Relaxed point defects in Pr2S2Se (I-42d)

Each is one defect in a periodic cell, named by the atoms that it adds and removes. Nearby atoms may have rearranged, and its site needn't be the most stable one. Unless it was free, the lattice is the bulk crystal's, which may come from another functional.

Pr in place of one S atom (Pr33S31Se16, charge -1), loosely relaxed in r2SCAN:
80
Lattice="-8.7417 -8.7417 0 8.7417 -8.7417 0 4.3709 -4.3709 13.2678" pbc="T T T"
Se -0.795 -14.743 0.364
Se 0.738 -11.668 0.392
Se 0.791 -2.834 0.384
Se -1.162 -5.783 0.688
Pr 2.046 -14.592 0.879
Pr -2.02 -2.888 1.005
Pr -2.137 -11.971 1.059
Pr 1.981 -5.615 1.068
S 4.874 -5.873 1.72
S -4.952 -11.573 1.774
S 3.92 -11.408 1.783
Pr 4.696 -14.103 2.116
Pr -4.35 -8.799 2.208
Pr 4.386 -8.666 2.305
S 1.584 -16.933 2.818
S -1.527 -9.406 2.833
S 1.648 -8.139 2.845
S 7.174 -9.336 2.858
Pr 1.077 -10.964 3.248
Pr -0.934 -15.319 3.296
Pr 1.1 -2.195 3.322
Pr -0.899 -6.657 3.526
S 1.941 -13.753 3.651
S 6.96 -12.573 3.716
S -1.504 -12.545 3.761
S 1.641 -4.995 3.805
Pr -4.333 -13.107 4.287
S -3.697 -7.001 4.604
S 5.071 -7.121 4.842
Pr 4.35 -12.797 4.885
S -4.924 -10.256 4.857
S 3.775 -10.088 4.97
Pr 2.283 -16.317 5.481
Pr -2.083 -9.94 5.54
Pr 6.627 -9.809 5.584
Pr 2.163 -7.583 5.574
Se -0.586 -15.901 6.206
Se 0.732 -10.356 6.196
Se 9.446 -10.334 6.201
Se -0.669 -7.243 6.383
Se -2.764 -12.456 6.97
Se 2.826 -5.036 7.012
Se 2.774 -13.793 7.14
Se 6.047 -12.396 7.197
Pr 5.512 -15.3 7.716
Pr -5.452 -10.941 7.652
Pr 5.512 -6.523 7.684
Pr 3.246 -10.893 7.802
S -2.831 -9.364 8.331
S 2.827 -16.882 8.351
S 5.934 -9.297 8.394
S 2.801 -8.107 8.42
Pr 0.032 -17.49 8.871
Pr 0.003 -8.748 8.935
S 0.643 -11.516 9.404
S -0.615 -14.757 9.452
S 8.089 -14.726 9.529
S 9.326 -11.5 9.459
Pr -2.156 -12.145 9.905
Pr 2.159 -5.363 9.923
Pr 2.175 -14.131 10.011
Pr 6.548 -12.12 10.062
S 3.764 -20.267 10.358
S 4.969 -14.755 10.417
S 4.967 -5.985 10.389
S 3.763 -11.465 10.522
Pr 4.374 -17.545 10.944
Pr 4.307 -8.691 10.954
S -1.611 -9.439 11.402
S 1.559 -16.872 11.455
S 7.109 -9.428 11.513
S 1.542 -8.06 11.503
Pr -1.062 -15.388 12.186
Pr 7.645 -15.374 12.25
Pr 1.006 -10.981 12.173
Pr 9.752 -10.884 12.181
Se -1.609 -12.627 12.727
Se 10.31 -13.64 12.789
Se 1.604 -13.807 12.878
Se 7.115 -12.511 12.921

Pr in place of one S atom (Pr33S31Se16, charge +2, atomic moments summing to 1.6 μB), relaxed in r2SCAN:
80
Lattice="-8.7417 -8.7417 0 8.7417 -8.7417 0 4.3709 -4.3709 13.2678" pbc="T T T"
Se -0.78 -14.654 0.377
Se 0.707 -11.503 0.389
Se 0.809 -2.83 0.389
Se -0.887 -5.902 0.475
Pr -1.983 -2.928 0.943
Pr 1.986 -14.245 1.016
Pr -2.128 -11.937 1.035
Pr 2.144 -5.571 1.06
S 3.93 -11.969 1.676
S -4.973 -11.707 1.752
S 4.937 -6.017 1.802
Pr -3.48 -5.87 1.881
Pr 4.367 -8.776 2.281
Pr -4.49 -9.037 2.371
S 1.53 -16.954 2.847
S -1.62 -9.347 2.846
S 1.656 -8.177 2.829
S 7.13 -9.423 2.875
Pr -1.038 -15.306 3.316
Pr 0.922 -10.949 3.34
Pr 0.976 -2.244 3.392
Pr -0.715 -6.646 3.514
S 6.94 -12.733 3.58
S 1.55 -13.754 3.793
S -1.618 -12.481 3.785
S 1.652 -5.02 3.82
Pr 4.396 -4.397 4.346
S -3.817 -7.055 4.532
Pr 4.209 -12.939 4.58
S -5.008 -10.335 4.9
S 3.714 -10.184 4.853
S 5.024 -7.19 4.885
Pr 2.136 -16.327 5.52
Pr -2.157 -9.952 5.582
Pr 6.535 -9.796 5.619
Pr 2.219 -7.62 5.592
Se -0.678 -15.9 6.248
Se 0.68 -10.297 6.227
Se 9.359 -10.331 6.234
Se -0.703 -7.212 6.322
Se 5.939 -12.407 7.036
Se 2.817 -5.057 7.03
Se 2.761 -13.803 7.071
Se -2.793 -12.439 7.056
Pr 5.46 -15.271 7.675
Pr -5.54 -10.951 7.704
Pr 3.219 -10.933 7.718
Pr 5.516 -6.518 7.738
S 2.797 -16.866 8.366
S -2.853 -9.339 8.353
S 5.92 -9.331 8.441
S 2.812 -8.12 8.417
Pr -0.01 -17.465 8.917
Pr -0.033 -8.7 8.893
S 0.605 -11.552 9.3
S -0.637 -14.699 9.474
S 8.109 -14.696 9.478
S 9.353 -11.494 9.456
Pr -2.217 -12.076 9.945
Pr 2.176 -5.368 9.94
Pr 2.187 -14.184 9.956
Pr 6.562 -12.108 9.955
S 3.735 -20.237 10.424
S 4.999 -14.725 10.383
S 3.749 -11.494 10.425
S 5.002 -5.929 10.469
Pr 4.364 -17.479 10.93
Pr 4.392 -8.704 10.945
S -1.578 -9.384 11.412
S 1.549 -16.819 11.477
S 7.189 -9.36 11.523
S 1.578 -8.073 11.48
Pr 1.177 -10.947 11.864
Pr -1.075 -15.259 12.188
Pr 7.637 -15.33 12.184
Pr 9.794 -10.882 12.176
Se 10.266 -13.677 12.835
Se 1.607 -13.742 12.88
Se 7.125 -12.482 12.872
Se -1.343 -12.302 13

Pr in place of one S atom (Pr33S31Se16, charge +4, atomic moments summing to 0.3 μB), relaxed in r2SCAN:
80
Lattice="-8.7417 -8.7417 0 8.7417 -8.7417 0 4.3709 -4.3709 13.2678" pbc="T T T"
Pr 0.061 -8.74 0.038
Se -0.625 -14.68 0.319
Se 0.718 -2.838 0.335
Se 0.722 -11.578 0.383
Se -0.632 -5.923 0.454
Pr 2.213 -14.343 1.023
Pr -2.177 -12.084 1.027
Pr -2.128 -3.187 1.047
Pr 2.281 -5.441 1.055
S -4.943 -11.574 1.687
S 3.786 -11.553 1.7
S 5.049 -5.956 1.692
S -3.712 -5.939 1.716
Pr -4.339 -8.759 2.24
Pr 4.432 -8.759 2.265
S -1.491 -9.333 2.677
S 1.584 -8.161 2.678
S 1.647 -16.89 2.751
S 7.176 -9.389 2.779
Pr -0.977 -15.326 3.264
Pr 1.064 -2.201 3.281
Pr 1.081 -11.024 3.379
Pr -0.991 -6.484 3.441
S 1.653 -13.797 3.737
S -1.557 -12.484 3.741
S 7.164 -12.465 3.774
S 1.651 -5.027 3.77
Pr -4.317 -13.128 4.314
Pr 4.403 -13.129 4.274
S -4.933 -10.304 4.789
S 3.767 -10.326 4.828
S -3.683 -7.22 4.783
S 5.014 -7.218 4.797
Pr 2.189 -16.374 5.48
Pr -2.118 -9.888 5.512
Pr 6.622 -9.924 5.514
Pr 2.207 -7.619 5.52
Se -0.642 -15.963 6.174
Se 0.71 -10.298 6.205
Se 9.471 -10.339 6.195
Se -0.623 -7.102 6.386
Se 2.804 -13.795 6.94
Se 5.968 -12.489 7.003
Se -2.755 -12.441 6.957
Se 2.862 -5.09 6.99
Pr 5.403 -15.323 7.585
Pr -5.455 -10.987 7.622
Pr 5.567 -6.553 7.619
Pr 3.277 -10.972 7.671
S -2.769 -9.37 8.345
S 2.873 -16.859 8.351
S 5.94 -9.393 8.365
S 2.846 -8.153 8.364
Pr 0.055 -17.532 8.841
Pr 0.063 -8.832 8.875
S -0.583 -14.756 9.388
S 9.379 -11.664 9.402
S 0.69 -11.542 9.4
Pr 2.165 -14.218 9.794
Pr 6.58 -11.932 9.821
Pr -2.142 -12.123 9.864
Pr 2.327 -5.426 9.913
S 3.79 -20.265 10.365
S 5.304 -14.683 10.394
S 5.067 -5.994 10.376
S 3.778 -11.594 10.54
Pr 4.436 -17.518 10.888
Pr 4.403 -8.73 10.929
S 1.615 -16.885 11.404
S -1.502 -9.366 11.441
S 7.223 -9.382 11.427
S 1.601 -8.115 11.45
Pr -1.136 -15.312 12.111
Pr 9.971 -10.964 12.098
Pr 1.12 -10.904 12.126
Pr 7.766 -15.358 12.154
Se 1.624 -13.812 12.743
Se 7.239 -12.454 12.748
Se 10.341 -13.791 12.811
Se -1.48 -12.463 12.794

Pr in place of one Se atom (Pr33S32Se15, charge +3), loosely relaxed in r2SCAN:
80
Lattice="-8.7417 -8.7417 0 8.7417 -8.7417 0 4.3709 -4.3709 13.2678" pbc="T T T"
Se -0.666 -14.598 0.38
Se 0.673 -11.48 0.375
Se -0.699 -5.874 0.372
Se 0.687 -2.742 0.377
Pr 2.162 -14.161 1.111
Pr -2.162 -11.905 1.102
Pr 2.153 -5.442 1.058
Pr -2.165 -3.156 1.052
S 3.729 -11.51 1.748
S -4.993 -11.497 1.765
S -3.759 -5.877 1.763
S 5.006 -5.843 1.775
Pr 4.357 -8.677 2.249
Pr -4.369 -8.679 2.277
S 1.602 -16.762 2.839
S -1.608 -9.336 2.834
S 7.115 -9.331 2.814
S 1.603 -8.022 2.795
Pr -1.05 -15.306 3.207
Pr 1.063 -10.779 3.208
Pr -1.032 -6.486 3.223
Pr 1.004 -2.117 3.294
S 7.144 -12.424 3.792
S 1.567 -4.946 3.808
S 1.551 -13.618 3.933
S -1.544 -12.449 3.945
Pr -4.422 -13.05 4.325
Pr 4.415 -13.053 4.321
S 3.724 -10.246 4.845
S 4.958 -7.122 4.848
S -5.047 -10.215 4.863
S -3.577 -7.101 4.919
Pr 2.258 -16.324 5.544
Pr 6.546 -9.865 5.537
Pr -2.29 -9.786 5.535
Pr 2.164 -7.459 5.503
Se -0.661 -15.837 6.173
Se 9.386 -10.196 6.231
Se 0.614 -10.048 6.173
Pr -0.011 -12.96 6.576
Se 5.931 -12.388 7.01
Se 2.772 -4.959 7.015
Se 2.816 -13.702 7.087
Se -2.861 -12.377 7.099
Pr -5.607 -10.863 7.727
Pr 3.28 -10.798 7.705
Pr 5.414 -6.527 7.709
Pr 5.572 -15.234 7.758
S 2.804 -16.777 8.423
S -2.804 -9.271 8.385
S 5.919 -9.29 8.374
S 2.769 -8.032 8.386
Pr -0.007 -17.414 8.933
Pr -0.023 -8.716 9.001
S 8.106 -14.701 9.328
S 0.602 -11.533 9.315
S -0.61 -14.594 9.367
S 9.354 -11.44 9.449
Pr 6.545 -12.01 9.936
Pr 2.16 -5.34 9.942
Pr 2.253 -14.1 10.06
Pr -2.27 -12.01 10.061
S 3.703 -20.17 10.433
S 3.722 -11.437 10.418
S 4.982 -5.904 10.42
S 5.032 -14.649 10.456
Pr 4.347 -17.417 10.989
Pr 4.35 -8.671 10.991
S 1.542 -16.769 11.523
S -1.575 -9.323 11.514
S 7.176 -9.275 11.467
S 1.525 -8.063 11.493
Pr -1.122 -15.211 12.188
Pr 7.597 -15.2 12.156
Pr 1.112 -10.884 12.167
Pr 9.869 -10.877 12.184
Se 10.292 -13.726 12.849
Se 7.176 -12.359 12.845
Se 1.565 -13.708 12.901
Se -1.565 -12.368 12.898

Pr in place of one Se atom (Pr33S32Se15, charge +5), relaxed in r2SCAN:
80
Lattice="-8.7417 -8.7417 0 8.7417 -8.7417 0 4.3709 -4.3709 13.2678" pbc="T T T"
Se -0.683 -5.876 0.341
Se -0.66 -14.605 0.373
Se 0.672 -11.489 0.397
Se 0.689 -2.754 0.374
Pr 2.195 -5.441 1.041
Pr -2.169 -3.141 1.048
Pr 2.165 -14.164 1.121
Pr -2.164 -11.93 1.086
S -5.002 -11.517 1.761
S 3.725 -11.514 1.755
S -3.753 -5.889 1.784
S 5.022 -5.85 1.777
Pr -4.382 -8.697 2.236
Pr 4.365 -8.694 2.228
S 1.619 -16.748 2.842
S -1.617 -9.315 2.844
S 7.12 -9.339 2.805
S 1.599 -8.001 2.8
Pr -1.007 -6.476 3.087
Pr -1.05 -15.314 3.193
Pr 1.038 -10.757 3.206
Pr 0.998 -2.119 3.28
S 7.153 -12.443 3.786
S 1.552 -4.966 3.813
S -1.555 -12.436 3.949
S 1.543 -13.605 3.964
Pr -4.418 -13.057 4.3
Pr 4.426 -13.047 4.34
S -5.078 -10.248 4.842
S 5.004 -7.134 4.848
S 3.706 -10.244 4.855
S -3.489 -7.12 4.997
Pr 2.246 -16.321 5.538
Pr -2.377 -9.867 5.499
Pr 6.554 -9.878 5.529
Pr 2.309 -7.447 5.476
Se -0.656 -15.82 6.171
Se 9.389 -10.171 6.225
Se 0.511 -9.881 6.185
Pr -0.01 -12.979 6.586
Se 5.931 -12.398 7.023
Se 2.791 -4.969 6.988
Se 2.802 -13.682 7.099
Se -2.861 -12.376 7.103
Pr -5.624 -10.87 7.727
Pr 3.313 -10.779 7.734
Pr 5.434 -6.529 7.739
Pr 5.446 -15.197 7.846
S -2.739 -9.216 8.333
S 2.825 -16.769 8.41
S 5.92 -9.296 8.367
S 2.775 -8.023 8.377
Pr -0.005 -17.415 8.928
Pr 0.004 -8.742 9.088
S 8.089 -14.738 9.276
S -0.628 -14.587 9.344
S 0.597 -11.541 9.33
S 9.355 -11.448 9.436
Pr 2.152 -5.341 9.928
Pr 6.54 -11.972 9.955
Pr 2.223 -14.095 10.074
Pr -2.278 -12.026 10.078
S 3.705 -20.161 10.419
S 3.715 -11.424 10.424
S 4.975 -5.895 10.431
S 4.998 -14.626 10.523
Pr 4.353 -17.42 11.006
Pr 4.355 -8.659 10.991
S 1.54 -16.77 11.504
S -1.576 -9.336 11.524
S 7.18 -9.287 11.455
S 1.53 -8.077 11.5
Pr -1.135 -15.217 12.177
Pr 7.588 -15.201 12.157
Pr 1.11 -10.902 12.194
Pr 9.882 -10.883 12.174
Se 10.288 -13.735 12.831
Se 1.56 -13.725 12.914
Se -1.571 -12.378 12.906
Se 7.178 -12.362 12.851

Pr in place of one Se atom (Pr33S32Se15, charge +4, atomic moments summing to 0.4 μB), relaxed in r2SCAN:
80
Lattice="-8.7417 -8.7417 0 8.7417 -8.7417 0 4.3709 -4.3709 13.2678" pbc="T T T"
Se -0.666 -14.603 0.373
Se 0.673 -11.487 0.382
Se -0.693 -5.874 0.366
Se 0.688 -2.744 0.373
Pr 2.165 -5.443 1.048
Pr 2.159 -14.167 1.118
Pr -2.163 -11.92 1.095
Pr -2.164 -3.154 1.055
S -4.997 -11.503 1.76
S 3.728 -11.511 1.751
S -3.759 -5.881 1.776
S 5.012 -5.844 1.771
Pr 4.359 -8.683 2.244
Pr -4.374 -8.687 2.258
S 1.61 -16.756 2.84
S -1.609 -9.322 2.832
S 7.118 -9.331 2.809
S 1.605 -8.016 2.792
Pr -1.058 -15.304 3.197
Pr 1.05 -10.77 3.204
Pr -1.013 -6.479 3.19
Pr 1.002 -2.118 3.282
S 7.146 -12.426 3.795
S 1.57 -4.945 3.801
S -1.55 -12.44 3.946
S 1.544 -13.615 3.951
Pr -4.419 -13.057 4.312
Pr 4.415 -13.045 4.328
S 3.716 -10.243 4.85
S 4.967 -7.127 4.847
S -5.05 -10.233 4.852
S -3.571 -7.11 4.951
Pr 2.247 -16.323 5.537
Pr 6.548 -9.868 5.529
Pr -2.315 -9.809 5.51
Pr 2.194 -7.45 5.492
Se -0.667 -15.83 6.167
Se 9.389 -10.182 6.222
Se 0.576 -10.013 6.189
Pr -0.013 -12.984 6.596
Se 5.933 -12.391 7.018
Se 2.782 -4.961 7.006
Se 2.809 -13.692 7.096
Se -2.856 -12.371 7.102
Pr -5.61 -10.864 7.719
Pr 3.302 -10.786 7.719
Pr 5.414 -6.529 7.716
Pr 5.509 -15.21 7.793
S 2.821 -16.772 8.413
S 5.919 -9.291 8.369
S -2.756 -9.235 8.355
S 2.767 -8.028 8.381
Pr -0.004 -17.415 8.926
Pr -0.001 -8.73 9.055
S 8.099 -14.72 9.309
S -0.62 -14.59 9.348
S 0.598 -11.538 9.335
S 9.357 -11.441 9.44
Pr 6.546 -11.987 9.949
Pr 2.157 -5.338 9.939
Pr 2.238 -14.097 10.067
Pr -2.273 -12.021 10.074
S 3.706 -20.162 10.421
S 3.72 -11.429 10.42
S 4.98 -5.9 10.422
S 5.015 -14.639 10.481
Pr 4.354 -17.417 10.996
Pr 4.356 -8.666 10.996
S 1.543 -16.77 11.509
S -1.574 -9.332 11.521
S 7.181 -9.283 11.458
S 1.531 -8.076 11.498
Pr -1.128 -15.215 12.181
Pr 7.594 -15.201 12.157
Pr 1.116 -10.898 12.191
Pr 9.876 -10.883 12.179
Se 10.291 -13.734 12.843
Se 7.178 -12.361 12.847
Se 1.562 -13.722 12.906
Se -1.568 -12.376 12.905
